Relaxed point defects in Mg3Si2Se6 (P-31c)

Each is one defect in a periodic cell, named by the atoms that it adds and removes. Nearby atoms may have rearranged, and its site needn't be the most stable one. Unless it was free, the lattice is the bulk crystal's, which may come from another functional.

Si in place of one Mg atom (Mg17Se36Si13, charge -2), relaxed in r2SCAN+rVV10:
66
Lattice="9.7552 5.6322 0 0 11.2643 0 0 0 13.6162" pbc="T T T"
Si 0.054 3.849 0.014
Mg 3.241 1.9 0.086
Mg 0.041 7.517 0.117
Mg 6.514 7.502 0.073
Si 9.753 5.639 1.105
Si 6.517 11.271 1.098
Se 8.607 7.482 1.748
Se 5.408 9.395 1.705
Se 2.206 11.267 1.667
Se 5.438 13.169 1.707
Se 8.668 14.978 1.674
Se 2.005 3.655 1.777
Se 5.618 5.573 1.788
Se 2.167 7.719 1.79
Se 8.689 11.284 1.78
Si 3.276 5.661 2.046
Mg 9.675 9.325 3.412
Mg 3.275 9.471 3.395
Mg 6.563 14.983 3.391
Si 3.249 5.619 4.764
Se 4.483 3.63 5.005
Se 0.911 5.536 5.009
Se 4.355 7.698 5.016
Se 1.058 1.903 5.097
Se 7.57 5.606 5.076
Se 1.129 9.391 5.071
Se 7.601 9.359 5.141
Se 4.301 11.28 5.126
Se 7.607 13.169 5.127
Si 6.5 11.267 5.706
Si 9.75 16.884 5.68
Mg 3.25 1.906 6.706
Mg 0.033 7.484 6.685
Mg 6.464 7.494 6.694
Mg 0.011 3.722 6.891
Mg 6.506 3.785 6.87
Mg 3.22 9.379 6.874
Si 3.248 5.633 7.335
Si 9.748 5.631 7.97
Si 6.501 11.274 8.005
Se 2.236 3.748 8.331
Se 5.375 5.693 8.323
Se 2.122 7.441 8.326
Se 8.589 7.509 8.537
Se 5.397 9.347 8.519
Se 2.197 11.299 8.54
Se 8.713 11.262 8.549
Se 5.376 13.181 8.536
Se 8.693 14.946 8.502
Mg 3.242 1.991 10.208
Mg 6.369 7.45 10.201
Mg 0.083 7.464 10.198
Se 7.531 9.308 11.832
Se 1.116 1.893 11.87
Se 7.546 5.637 11.867
Se 1.107 9.324 11.871
Se 4.295 11.329 11.875
Se 7.67 13.138 11.898
Se 4.265 3.756 12.093
Se 1.138 5.711 12.138
Se 4.379 7.441 12.093
Si 6.509 11.244 12.422
Si 0.004 11.254 12.417
Si 3.275 5.623 13.106
Mg 3.292 9.388 13.529
Mg 6.495 14.999 13.533

Si in place of one Mg atom (Mg17Se36Si13, charge -4), relaxed in r2SCAN+rVV10:
66
Lattice="9.7552 5.6322 0 0 11.2643 0 0 0 13.6162" pbc="T T T"
Mg 6.483 7.527 0.09
Mg 3.248 13.129 0.116
Mg 9.722 13.183 0.1
Si 3.262 5.629 1.043
Se 2.175 3.762 1.663
Se 5.444 5.63 1.655
Se 2.158 7.511 1.659
Se 5.359 13.329 1.749
Se 8.673 7.676 1.804
Se 5.29 9.249 1.754
Se 2.313 11.175 1.787
Se 8.825 11.252 1.754
Se 8.525 14.936 1.78
Si 6.489 11.28 2
Si 0.009 11.261 2.085
Mg 6.426 3.787 3.405
Mg 3.238 9.285 3.399
Si 9.702 9.354 3.418
Si 6.483 11.257 4.682
Si 9.745 16.859 4.761
Se 1.112 2.009 5.049
Se 7.717 9.283 5.017
Se 4.181 11.167 5.008
Se 7.567 13.29 5.025
Se 4.338 3.747 5.147
Se 1.076 5.65 5.134
Se 7.411 5.567 5.056
Se 4.347 7.515 5.148
Se 1.197 9.227 5.061
Si 3.239 5.636 5.76
Mg 6.51 7.471 6.72
Mg 3.266 13.096 6.698
Mg 9.722 13.137 6.71
Mg 0 3.788 6.896
Mg 3.273 9.37 6.903
Mg 6.473 14.961 6.91
Si 6.51 11.236 7.349
Si 0.006 11.254 7.377
Si 3.255 5.631 8.051
Se 8.639 7.458 8.333
Se 5.505 9.332 8.355
Se 2.141 11.298 8.359
Se 8.639 11.33 8.37
Se 5.359 13.041 8.366
Se 8.715 15.006 8.363
Se 2.177 3.681 8.549
Se 5.47 5.622 8.601
Se 2.109 7.53 8.593
Mg 6.611 7.571 10.205
Mg 3.253 13.017 10.214
Mg 9.639 13.21 10.21
Se 4.348 3.711 11.822
Se 1.029 5.684 11.849
Se 4.376 7.554 11.843
Se 1.143 1.828 12.081
Se 7.61 5.729 12.053
Se 0.984 9.393 12.058
Se 7.535 9.388 12.102
Se 4.348 11.314 12.084
Se 7.596 13.094 12.068
Si 3.254 5.636 12.367
Si 6.492 11.262 13.048
Si 9.744 5.648 13.069
Mg 0.034 3.763 13.542
Mg 6.517 3.786 13.521
Mg 3.206 9.385 13.528

Si in place of one Mg atom (Mg17Se36Si13, charge +1, atomic moments summing to 0.6 μB), relaxed in r2SCAN+rVV10:
66
Lattice="9.7552 5.6322 0 0 11.2643 0 0 0 13.6162" pbc="T T T"
Mg 6.459 7.485 0.063
Mg 0.01 7.56 0.067
Mg 3.295 13.113 0.065
Si 3.242 5.659 1.142
Si 6.491 11.244 1.14
Si 0.028 11.267 1.131
Se 2.052 3.747 1.631
Se 8.72 7.616 1.63
Se 8.745 11.156 1.633
Se 5.441 5.573 1.725
Se 2.157 7.564 1.723
Se 5.379 9.349 1.707
Se 2.224 11.234 1.704
Se 5.454 13.173 1.734
Se 8.625 15.031 1.719
Mg 3.259 9.389 3.432
Mg 6.511 15.02 3.447
Mg 0.003 3.751 3.473
Se 1.085 1.92 5.102
Se 4.372 3.736 5.079
Se 1.049 5.622 5.086
Se 7.559 5.632 5.073
Se 4.327 7.562 5.112
Se 1.141 9.371 5.102
Se 7.63 9.368 5.092
Se 4.299 11.244 5.097
Se 7.595 13.178 5.089
Si 3.252 5.632 5.66
Si 0.002 11.259 5.661
Si 6.501 11.262 5.661
Mg 0.003 7.515 6.735
Mg 6.501 7.506 6.735
Mg 3.259 13.142 6.735
Mg -0.001 3.755 6.89
Mg 6.503 3.756 6.866
Mg 3.25 9.388 6.909
Si 0.002 0.013 7.957
Si 3.246 5.631 7.956
Si 6.514 11.264 7.957
Se 2.17 3.704 8.519
Se 5.451 5.634 8.516
Se 2.113 7.516 8.542
Se 8.619 7.53 8.528
Se 5.435 9.34 8.531
Se 8.713 11.281 8.534
Se 5.387 13.161 8.511
Se 8.667 14.984 8.501
Se 2.199 11.293 8.551
Mg 3.288 1.903 10.176
Mg 6.497 7.465 10.176
Mg 9.713 13.165 10.176
Se 1.089 1.932 11.932
Se 4.341 3.698 11.901
Se 1.024 5.63 11.947
Se 7.531 5.662 11.902
Se 4.354 7.525 11.879
Se 7.63 9.341 11.934
Se 1.095 9.36 11.864
Se 4.314 11.278 11.874
Se 7.638 13.17 11.913
Si 3.256 5.612 12.469
Si 9.734 5.626 12.458
Si 6.514 11.275 12.467
Si 0.004 3.753 13.55
Mg 3.253 9.384 13.532
Mg 6.503 15.017 13.546

Si in place of one Mg atom (Mg17Se36Si13, charge -1, atomic moments summing to 0.5 μB), relaxed in r2SCAN+rVV10:
66
Lattice="9.7552 5.6322 0 0 11.2643 0 0 0 13.6162" pbc="T T T"
Si 0.041 3.745 0.022
Mg 6.528 7.52 0.015
Mg 3.227 1.889 0.068
Mg 0.034 7.502 0.093
Si 0.005 11.265 1.104
Si 6.518 11.28 1.138
Si 3.308 5.65 1.506
Se 1.981 3.648 1.652
Se 5.665 5.63 1.659
Se 8.616 7.499 1.72
Se 2.175 7.693 1.674
Se 5.399 9.388 1.702
Se 2.205 11.269 1.687
Se 5.423 13.199 1.697
Se 8.686 14.974 1.686
Se 8.695 11.293 1.808
Mg 6.539 3.791 3.335
Mg 9.735 9.33 3.375
Mg 3.237 9.405 3.352
Se 1.069 1.914 5.108
Se 4.404 3.739 5.051
Se 1.034 5.591 5.06
Se 7.553 5.604 5.092
Se 4.317 7.565 5.071
Se 1.134 9.38 5.089
Se 7.629 9.371 5.094
Se 4.293 11.248 5.076
Se 7.578 13.194 5.091
Si 3.246 5.622 5.59
Si 6.497 11.268 5.65
Si 9.749 16.887 5.674
Mg 3.256 1.887 6.716
Mg 0.005 7.502 6.711
Mg 6.489 7.502 6.709
Mg 3.231 9.387 6.868
Mg 9.749 9.372 6.881
Mg 6.507 15.018 6.871
Si 3.248 5.627 7.893
Si 6.503 11.262 7.948
Si 0.001 11.263 7.965
Se 2.177 3.705 8.491
Se 5.442 5.649 8.494
Se 2.109 7.501 8.498
Se 8.597 7.513 8.513
Se 5.4 9.339 8.477
Se 2.208 11.298 8.527
Se 8.709 11.278 8.521
Se 5.369 13.154 8.513
Se 8.684 14.955 8.503
Mg 3.261 1.917 10.242
Mg 0.019 7.478 10.245
Mg 6.423 7.502 10.21
Se 7.559 5.633 11.82
Se 7.509 9.324 11.808
Se 1.1 1.888 11.852
Se 1.1 9.34 11.853
Se 4.286 11.321 11.899
Se 7.648 13.138 11.905
Se 4.313 3.736 11.987
Se 1.102 5.685 12.029
Se 4.379 7.489 11.972
Si 9.75 16.884 12.418
Si 6.499 11.244 12.454
Si 3.271 5.63 12.763
Mg 3.265 9.394 13.518
Mg 6.532 15.03 13.519

Si in place of one Mg atom (Mg17Se36Si13, charge -3, atomic moments summing to 0.6 μB), loosely relaxed in r2SCAN+rVV10:
66
Lattice="9.7552 5.6322 0 0 11.2643 0 0 0 13.6162" pbc="T T T"
Mg 6.488 7.54 0.107
Mg 3.252 13.126 0.12
Mg 9.742 13.167 0.114
Si 3.263 5.627 1.057
Se 2.159 3.76 1.681
Se 5.447 5.631 1.664
Se 2.164 7.514 1.662
Se 8.742 7.686 1.822
Se 5.306 9.248 1.78
Se 2.328 11.167 1.787
Se 8.823 11.191 1.818
Se 5.347 13.326 1.757
Se 8.532 14.898 1.778
Si 0.028 11.224 2.019
Si 6.47 11.279 2.049
Mg 6.427 3.785 3.401
Mg 3.234 9.28 3.407
Si 9.68 9.34 3.423
Si 9.73 16.831 4.736
Si 6.463 11.29 4.752
Se 1.036 2.036 5.002
Se 7.409 5.582 5.038
Se 7.756 9.33 5
Se 4.148 11.178 5.014
Se 7.571 13.312 5.034
Se 4.331 3.742 5.131
Se 1.06 5.638 5.114
Se 4.345 7.508 5.134
Se 1.186 9.205 5.064
Si 3.231 5.63 5.741
Mg 6.511 7.465 6.704
Mg 3.255 13.115 6.674
Mg 9.715 13.137 6.709
Mg 3.263 9.365 6.89
Mg 9.75 9.435 6.916
Mg 6.467 14.973 6.897
Si 0.019 0.01 7.362
Si 6.502 11.239 7.354
Si 3.249 5.631 8.038
Se 8.633 7.457 8.31
Se 5.507 9.335 8.328
Se 2.143 11.312 8.331
Se 5.354 13.036 8.343
Se 8.724 15.039 8.332
Se 8.624 11.34 8.363
Se 2.176 3.678 8.541
Se 5.465 5.626 8.587
Se 2.098 7.526 8.583
Mg 6.603 7.57 10.208
Mg 3.265 13.016 10.214
Mg 9.643 13.224 10.21
Se 4.347 3.703 11.83
Se 1.03 5.692 11.856
Se 4.379 7.548 11.855
Se 1.146 1.814 12.092
Se 7.611 5.733 12.079
Se 0.988 9.403 12.078
Se 7.543 9.384 12.115
Se 4.374 11.316 12.102
Se 7.619 13.09 12.085
Si 3.256 5.629 12.377
Si 9.741 5.647 13.059
Si 6.515 11.263 13.062
Mg 0.051 3.764 13.525
Mg 6.514 3.777 13.53
Mg 3.223 9.384 13.534

Si in place of one Mg atom (Mg17Se36Si13, charge -5, atomic moments summing to 0.6 μB), loosely relaxed in r2SCAN+rVV10:
66
Lattice="9.7552 5.6322 0 0 11.2643 0 0 0 13.6162" pbc="T T T"
Mg 9.7 13.179 0.05
Mg 6.508 7.544 0.126
Mg 3.23 13.109 0.129
Si 3.271 5.634 1.041
Se 2.152 7.512 1.639
Se 2.179 3.772 1.663
Se 5.456 5.62 1.651
Se 8.825 11.313 1.735
Se 5.335 13.323 1.749
Se 8.519 14.852 1.73
Se 8.695 7.76 1.802
Se 5.268 9.241 1.752
Se 2.309 11.166 1.776
Si 6.489 11.281 2.014
Si 9.726 5.624 2.05
Mg 6.449 3.77 3.393
Mg 3.21 9.277 3.41
Si 9.715 9.4 3.419
Si 6.476 11.242 4.722
Si 0.01 11.239 4.771
Se 7.72 9.268 5.02
Se 4.162 11.168 5.014
Se 7.567 13.282 5.034
Se 1.136 2.115 5.06
Se 7.386 5.537 5.071
Se 1.206 9.17 5.108
Se 4.344 3.752 5.157
Se 1.087 5.676 5.152
Se 4.362 7.512 5.153
Si 3.247 5.642 5.777
Mg 6.526 7.452 6.706
Mg 3.25 13.116 6.688
Mg 9.728 13.138 6.725
Mg 0.016 3.781 6.875
Mg 3.258 9.36 6.895
Mg 6.486 14.966 6.902
Si 0.012 11.246 7.345
Si 6.505 11.229 7.342
Si 3.267 5.633 8.072
Se 8.643 7.453 8.326
Se 5.507 9.326 8.341
Se 2.145 11.307 8.354
Se 8.635 11.314 8.354
Se 5.36 13.035 8.352
Se 8.719 14.997 8.382
Se 2.178 3.692 8.576
Se 5.483 5.616 8.62
Se 2.129 7.526 8.628
Mg 6.622 7.571 10.209
Mg 3.245 13.012 10.218
Mg 9.629 13.204 10.2
Se 4.345 3.702 11.826
Se 1.034 5.68 11.838
Se 4.384 7.551 11.849
Se 0.984 9.397 12.041
Se 7.565 13.085 12.005
Se 1.132 1.832 12.089
Se 7.604 5.735 12.068
Se 7.534 9.391 12.097
Se 4.338 11.312 12.071
Si 3.259 5.634 12.364
Si 9.739 5.643 13.079
Si 6.486 11.265 13.052
Mg 3.201 9.392 13.535
Mg 6.526 15.021 13.525
Mg 0.027 3.787 13.562

Si in place of one Se atom (Mg18Se35Si13, charge +2), relaxed in r2SCAN+rVV10:
66
Lattice="9.7552 5.6322 0 0 11.2643 0 0 0 13.6162" pbc="T T T"
Mg 9.742 13.184 0.073
Si 3.256 5.676 1.102
Si 6.509 11.324 1.082
Si 9.623 5.678 1.462
Se 5.419 9.383 1.55
Se 2.103 3.773 1.672
Se 5.44 5.619 1.681
Se 2.213 7.64 1.689
Se 8.545 7.657 1.729
Se 8.694 11.309 1.708
Se 5.293 13.136 1.732
Se 8.464 14.974 1.672
Si 1.694 11.075 3.002
Mg 6.434 3.721 3.366
Mg 3.651 9.273 3.354
Mg 9.693 9.436 3.353
Se 1.235 1.609 4.6
Se 0.948 9.391 4.707
Se 7.459 5.64 5.033
Se 4.352 3.681 5.063
Se 1.025 5.549 5.117
Se 4.33 7.503 5.127
Se 4.403 11.15 5.113
Se 7.591 13.17 5.123
Se 7.714 9.331 5.168
Si 9.642 5.589 5.556
Si 3.239 5.57 5.656
Si 6.583 11.23 5.737
Mg 3.332 13.081 6.693
Mg 6.499 7.489 6.765
Mg 9.672 13.013 6.799
Mg 3.361 9.327 6.894
Mg 6.466 14.996 6.871
Mg 9.67 9.577 7.061
Si 3.26 5.603 7.945
Si 0.034 11.265 7.857
Si 6.502 11.259 8.025
Se 2.167 3.65 8.44
Se 2.088 7.512 8.434
Se 2.224 11.259 8.413
Se 8.707 14.988 8.435
Se 5.46 5.623 8.524
Se 8.675 7.509 8.465
Se 5.352 13.145 8.54
Se 5.458 9.311 8.566
Se 8.674 11.318 8.693
Mg 6.616 7.47 10.208
Mg 3.202 13.112 10.19
Mg 0.04 7.638 10.253
Se 4.375 3.795 11.755
Se 4.434 7.489 11.783
Se 7.596 9.392 11.849
Se 1.04 5.724 11.865
Se 4.271 11.346 11.937
Se 7.615 13.23 11.865
Se 1.169 1.918 12.028
Se 7.694 5.688 11.978
Se 1.128 9.399 12.024
Si 3.243 5.657 12.414
Si 6.517 11.314 12.408
Si 0.103 11.298 12.733
Mg 3.417 9.241 13.365
Mg 3.384 2.116 13.536
Mg 6.47 3.805 13.486
Mg 9.717 9.462 13.517
Mg 6.531 7.498 13.611

Si in place of one Se atom (Mg18Se35Si13, charge +4), relaxed in r2SCAN+rVV10:
66
Lattice="9.7552 5.6322 0 0 11.2643 0 0 0 13.6162" pbc="T T T"
Mg 0.004 7.577 0.034
Si 3.274 5.707 1.087
Si 6.53 11.367 1.076
Si 9.655 5.697 1.335
Se 5.418 9.43 1.506
Se 2.12 3.81 1.676
Se 5.462 5.655 1.679
Se 2.236 7.695 1.657
Se 8.71 11.354 1.696
Se 5.32 13.192 1.717
Se 8.558 15.019 1.721
Se 8.62 7.644 1.771
Si 1.615 11.227 3.238
Mg 9.705 9.543 3.342
Mg 6.418 3.748 3.368
Mg 3.802 9.003 3.37
Se 1.135 1.702 4.742
Se 1.008 9.441 4.673
Se 4.314 11.088 5.016
Se 4.315 3.619 5.06
Se 1.011 5.566 5.139
Se 7.436 5.626 5.052
Se 7.669 9.318 5.101
Se 7.597 13.179 5.109
Se 4.348 7.416 5.219
Si 9.591 5.567 5.631
Si 6.547 11.222 5.613
Si 3.219 5.498 5.704
Mg 6.512 7.457 6.806
Mg 3.294 13.082 6.75
Mg 3.336 9.249 6.948
Mg 9.647 12.943 6.862
Mg 6.443 14.98 6.886
Mg 9.664 9.553 7.045
Si 0.032 11.22 7.924
Si 3.255 5.562 7.992
Si 6.436 11.238 7.962
Se 2.232 11.216 8.421
Se 8.685 14.944 8.448
Se 2.131 3.634 8.485
Se 2.072 7.47 8.464
Se 8.69 7.492 8.474
Se 5.444 9.287 8.543
Se 5.342 13.129 8.521
Se 5.46 5.584 8.558
Se 8.601 11.275 8.654
Mg 6.627 7.459 10.209
Mg 0.018 7.6 10.241
Mg 3.207 13.109 10.188
Se 4.382 3.814 11.745
Se 4.448 7.501 11.753
Se 1.042 5.735 11.861
Se 7.612 9.401 11.862
Se 4.285 11.38 11.941
Se 7.611 13.262 11.859
Se 1.178 1.963 11.991
Se 7.716 5.701 11.976
Se 1.156 9.402 11.953
Si 3.254 5.678 12.386
Si 6.53 11.332 12.392
Si 0.156 11.311 12.616
Mg 3.437 9.264 13.296
Mg 3.382 2.155 13.523
Mg 6.458 3.843 13.467
Mg 9.741 9.496 13.513
Mg 6.545 7.52 13.605

Si in place of one Se atom (Mg18Se35Si13, charge -2), relaxed in r2SCAN+rVV10:
66
Lattice="9.7552 5.6322 0 0 11.2643 0 0 0 13.6162" pbc="T T T"
Mg 6.511 7.509 0.083
Mg 0.015 7.558 0.105
Mg 3.141 9.57 0.07
Mg 3.176 13.013 0.1
Si 6.535 11.248 1.118
Si 3.216 5.637 1.182
Si 0.201 11.265 1.233
Se 8.577 15.029 1.632
Se 2.161 3.697 1.714
Se 5.432 5.597 1.726
Se 8.634 7.545 1.656
Se 5.461 9.345 1.707
Se 8.745 11.229 1.682
Se 5.479 13.171 1.69
Se 2.154 7.55 1.755
Si 2.31 11.348 1.876
Mg 9.738 9.304 3.301
Mg 3.224 9.457 3.313
Mg 6.554 14.994 3.328
Se 1.058 1.933 5.129
Se 4.407 3.75 5.091
Se 1.049 5.585 5.084
Se 7.563 5.602 5.083
Se 4.311 7.577 5.093
Se 1.132 9.351 5.138
Se 7.656 9.382 5.112
Se 4.335 11.253 5.114
Se 7.592 13.191 5.123
Si 3.251 5.635 5.646
Si 0.007 11.249 5.667
Si 6.519 11.266 5.697
Mg 0.01 7.51 6.74
Mg 6.502 7.51 6.708
Mg 3.266 13.139 6.713
Mg 0 3.745 6.892
Mg 6.515 3.761 6.88
Mg 3.254 9.404 6.878
Si 3.256 5.639 7.941
Si 9.748 5.642 7.958
Si 6.525 11.272 7.982
Se 2.195 3.703 8.505
Se 5.454 5.664 8.52
Se 2.125 7.523 8.528
Se 8.594 7.521 8.521
Se 5.443 9.333 8.508
Se 2.199 11.296 8.523
Se 5.376 13.165 8.524
Se 8.677 14.976 8.525
Se 8.728 11.29 8.552
Mg 3.256 1.888 10.261
Mg 0.01 7.529 10.264
Mg 6.466 7.502 10.281
Se 1.084 1.899 11.826
Se 7.618 9.355 11.845
Se 4.343 11.267 11.803
Se 4.322 3.709 11.925
Se 1.051 5.665 11.919
Se 7.538 5.677 11.911
Se 1.069 9.347 11.879
Se 7.64 13.164 11.891
Se 4.35 7.559 11.956
Si 6.516 11.256 12.434
Si 3.252 5.64 12.505
Si 0.005 0.002 12.553
Mg 0.019 3.695 13.548
Mg 6.508 3.771 13.53

Si in place of one Se atom (Mg18Se35Si13, charge -4), relaxed in r2SCAN+rVV10:
66
Lattice="9.7552 5.6322 0 0 11.2643 0 0 0 13.6162" pbc="T T T"
Mg 0.016 7.535 0.091
Mg 6.485 7.492 0.063
Mg 3.158 9.581 0.062
Mg 3.2 13.035 0.108
Si 6.526 11.238 0.513
Si 3.207 5.631 1.196
Si 0.201 11.271 1.292
Se 5.455 9.416 1.497
Se 8.666 11.196 1.476
Se 5.543 13.125 1.46
Se 2.112 3.708 1.718
Se 5.429 5.559 1.735
Se 8.603 7.55 1.672
Se 8.586 15.013 1.656
Se 2.17 7.563 1.769
Si 2.324 11.361 1.894
Mg 9.626 9.372 3.305
Mg 3.329 9.514 3.33
Mg 6.535 14.86 3.322
Se 1.031 5.6 5.042
Se 1.032 1.96 5.124
Se 4.39 3.721 5.058
Se 7.547 5.581 5.059
Se 4.329 7.562 5.059
Se 1.14 9.368 5.122
Se 7.625 9.456 5.304
Se 4.4 11.201 5.323
Se 7.514 13.137 5.298
Si 3.242 5.623 5.576
Si 9.749 5.627 5.641
Si 6.505 11.259 6.321
Mg 6.512 7.515 6.72
Mg 3.253 13.113 6.729
Mg 9.745 13.168 6.731
Mg 3.281 9.403 6.916
Mg 9.713 9.4 6.927
Mg 6.507 14.989 6.899
Si 3.247 5.627 7.877
Si 9.747 5.642 7.927
Se 2.151 3.723 8.469
Se 5.443 5.617 8.464
Se 2.165 7.532 8.476
Se 8.596 7.493 8.528
Se 2.174 11.297 8.535
Se 8.689 14.995 8.524
Se 5.384 9.176 8.573
Se 8.892 11.371 8.582
Se 5.266 13.283 8.581
Si 6.528 11.278 8.861
Mg 3.216 1.924 10.24
Mg 6.431 7.424 10.246
Mg 0.083 7.554 10.234
Si 6.512 11.252 11.586
Se 7.622 9.203 11.754
Se 4.185 11.301 11.751
Se 7.741 13.251 11.785
Se 1.064 1.897 11.86
Se 4.309 3.724 11.917
Se 7.546 5.641 11.938
Se 1.066 5.666 11.903
Se 4.341 7.527 11.943
Se 1.097 9.359 11.921
Si 3.246 5.633 12.521
Si 0.008 11.261 12.603
Mg 9.735 9.335 13.51
Mg 6.526 14.999 13.487

Si in place of one Se atom (Mg18Se35Si13, charge +3, atomic moments summing to 0.5 μB), loosely relaxed in r2SCAN+rVV10:
66
Lattice="9.7552 5.6322 0 0 11.2643 0 0 0 13.6162" pbc="T T T"
Mg 9.745 13.185 0.051
Si 3.261 5.695 1.097
Si 6.51 11.339 1.084
Si 9.615 5.679 1.366
Se 5.403 9.404 1.545
Se 2.106 3.793 1.672
Se 5.447 5.629 1.68
Se 8.579 7.647 1.745
Se 2.214 7.673 1.67
Se 8.695 11.324 1.703
Se 5.296 13.157 1.731
Se 8.499 14.988 1.692
Si 1.591 11.145 3.106
Mg 9.701 9.487 3.345
Mg 6.422 3.73 3.371
Mg 3.687 9.171 3.382
Se 1.198 1.65 4.652
Se 0.963 9.414 4.658
Se 7.45 5.639 5.039
Se 4.336 3.66 5.061
Se 1.022 5.562 5.125
Se 7.704 9.327 5.142
Se 4.367 11.126 5.089
Se 7.601 13.178 5.12
Se 4.345 7.47 5.164
Si 9.619 5.586 5.591
Si 3.233 5.547 5.676
Si 6.576 11.226 5.689
Mg 3.338 13.088 6.726
Mg 6.514 7.483 6.785
Mg 9.663 12.973 6.84
Mg 6.46 3.729 6.879
Mg 3.386 9.29 6.942
Mg 9.673 9.573 7.057
Si 0.042 11.244 7.888
Si 3.265 5.591 7.965
Si 6.482 11.256 7.999
Se 2.089 7.5 8.448
Se 2.237 11.244 8.412
Se 8.703 14.969 8.439
Se 2.159 3.647 8.456
Se 5.469 5.612 8.534
Se 8.695 7.501 8.469
Se 5.362 13.146 8.542
Se 5.47 9.305 8.568
Se 8.648 11.301 8.687
Mg 6.629 7.46 10.209
Mg 0.03 7.62 10.248
Mg 3.208 13.11 10.187
Se 4.376 3.801 11.752
Se 4.442 7.485 11.765
Se 1.038 5.724 11.862
Se 7.597 9.388 11.864
Se 4.274 11.357 11.94
Se 7.609 13.237 11.865
Se 1.173 1.938 12.006
Se 7.696 5.686 11.972
Se 1.14 9.393 11.985
Si 3.243 5.663 12.404
Si 6.518 11.316 12.407
Si 0.124 11.299 12.651
Mg 3.43 9.242 13.324
Mg 3.382 2.133 13.528
Mg 6.456 3.814 13.476
Mg 9.724 9.473 13.513
Mg 6.528 7.502 13.613

Si in place of one Se atom (Mg18Se35Si13, charge +1, atomic moments summing to 0.4 μB), relaxed in r2SCAN+rVV10:
66
Lattice="9.7552 5.6322 0 0 11.2643 0 0 0 13.6162" pbc="T T T"
Mg 6.452 7.513 0.013
Mg 3.253 2.014 0.062
Mg 9.695 13.2 0.089
Si 3.227 5.697 1.118
Si 6.46 11.301 1.128
Si 9.651 5.765 1.345
Se 5.318 9.394 1.631
Se 2.075 3.801 1.692
Se 5.411 5.622 1.702
Se 2.15 7.64 1.679
Se 8.488 7.686 1.685
Se 8.654 11.303 1.726
Se 5.34 13.186 1.73
Se 8.528 15.036 1.69
Si 1.936 11.5 2.489
Mg 3.348 9.333 3.407
Mg 9.686 9.404 3.354
Mg 6.493 14.987 3.385
Se 1.272 1.533 4.467
Se 7.574 5.566 5.038
Se 4.406 3.679 5.087
Se 1.058 5.497 5.132
Se 4.369 7.484 5.085
Se 1.171 9.204 5.085
Se 4.411 11.152 5.107
Se 7.62 13.153 5.112
Se 7.73 9.32 5.166
Si 0.036 11.116 5.515
Si 3.276 5.569 5.66
Si 6.59 11.225 5.712
Mg 6.532 7.449 6.722
Mg 3.385 13.065 6.687
Mg 0.012 7.466 6.762
Mg 3.307 9.304 6.886
Mg 6.536 14.972 6.88
Mg 9.694 9.577 7.063
Si 0.076 11.29 7.827
Si 3.289 5.591 7.953
Si 6.523 11.251 8.003
Se 2.201 3.629 8.429
Se 8.682 7.514 8.446
Se 2.257 11.278 8.435
Se 5.496 5.601 8.52
Se 2.14 7.471 8.525
Se 5.469 9.297 8.522
Se 8.744 15.018 8.461
Se 5.389 13.135 8.557
Se 8.696 11.341 8.661
Mg 3.204 1.857 10.21
Mg 6.582 7.478 10.186
Mg 0.022 7.624 10.254
Se 4.312 3.744 11.847
Se 4.384 7.479 11.791
Se 1 5.722 11.894
Se 7.603 5.692 11.938
Se 7.541 9.388 11.86
Se 7.578 13.214 11.895
Se 1.119 1.943 11.979
Se 1.075 9.41 11.998
Se 4.226 11.34 11.973
Si 3.207 5.638 12.438
Si 6.47 11.303 12.45
Si 0.022 0.061 12.64
Mg 3.36 9.239 13.39
Mg 6.455 3.803 13.523
Mg 9.676 9.457 13.525

Se in place of one Mg atom (Mg17Se37Si12, charge +2), relaxed in r2SCAN+rVV10:
66
Lattice="9.7552 5.6322 0 0 11.2643 0 0 0 13.6162" pbc="T T T"
Mg 6.426 7.481 0.058
Mg 0.016 7.599 0.069
Mg 3.316 13.09 0.052
Si 6.479 11.243 1.148
Si 0.045 11.268 1.134
Si 3.25 5.677 1.153
Se 2.098 3.734 1.685
Se 5.443 5.58 1.739
Se 2.153 7.567 1.729
Se 8.671 7.593 1.679
Se 5.385 9.347 1.717
Se 2.232 11.241 1.707
Se 8.743 11.211 1.687
Se 5.458 13.176 1.742
Se 8.634 15.046 1.731
Mg 0.002 3.749 3.527
Mg 3.262 9.388 3.463
Mg 6.512 15.021 3.478
Se 1.097 1.916 5.097
Se 4.353 3.732 5.057
Se 1.04 5.633 5.081
Se 7.567 5.648 5.055
Se 4.326 7.553 5.115
Se 1.139 9.368 5.104
Se 7.624 9.358 5.087
Se 4.3 11.248 5.098
Se 7.607 13.162 5.068
Si 3.241 5.628 5.657
Si 0.008 11.26 5.658
Si 6.503 11.255 5.655
Mg 0.002 7.516 6.735
Mg 6.498 7.503 6.733
Mg 3.261 13.14 6.735
Mg 6.5 3.754 6.837
Mg 0 3.754 6.89
Mg 3.252 9.386 6.911
Si 0.001 0.026 7.954
Si 3.234 5.628 7.954
Si 6.521 11.253 7.952
Se 2.165 3.703 8.521
Se 5.443 5.61 8.499
Se 8.617 7.539 8.532
Se 5.433 9.338 8.541
Se 8.717 11.275 8.536
Se 5.41 13.163 8.493
Se 8.648 15.004 8.482
Se 2.116 7.518 8.557
Se 2.196 11.285 8.562
Mg 6.478 7.412 10.12
Mg 3.339 13.17 10.12
Mg 9.671 13.21 10.114
Se 1.112 1.896 11.89
Se 4.346 3.684 11.909
Se 1.033 5.68 11.936
Se 7.519 5.668 11.915
Se 4.351 7.506 11.876
Se 7.577 9.332 11.922
Se 1.089 9.368 11.854
Se 4.328 11.266 11.855
Se 7.653 13.172 11.925
Si 3.274 5.592 12.481
Si 9.716 5.618 12.461
Si 6.511 11.298 12.477
Mg 3.256 9.381 13.536
Se 0.006 3.753 13.55
Mg 6.509 15.017 13.558
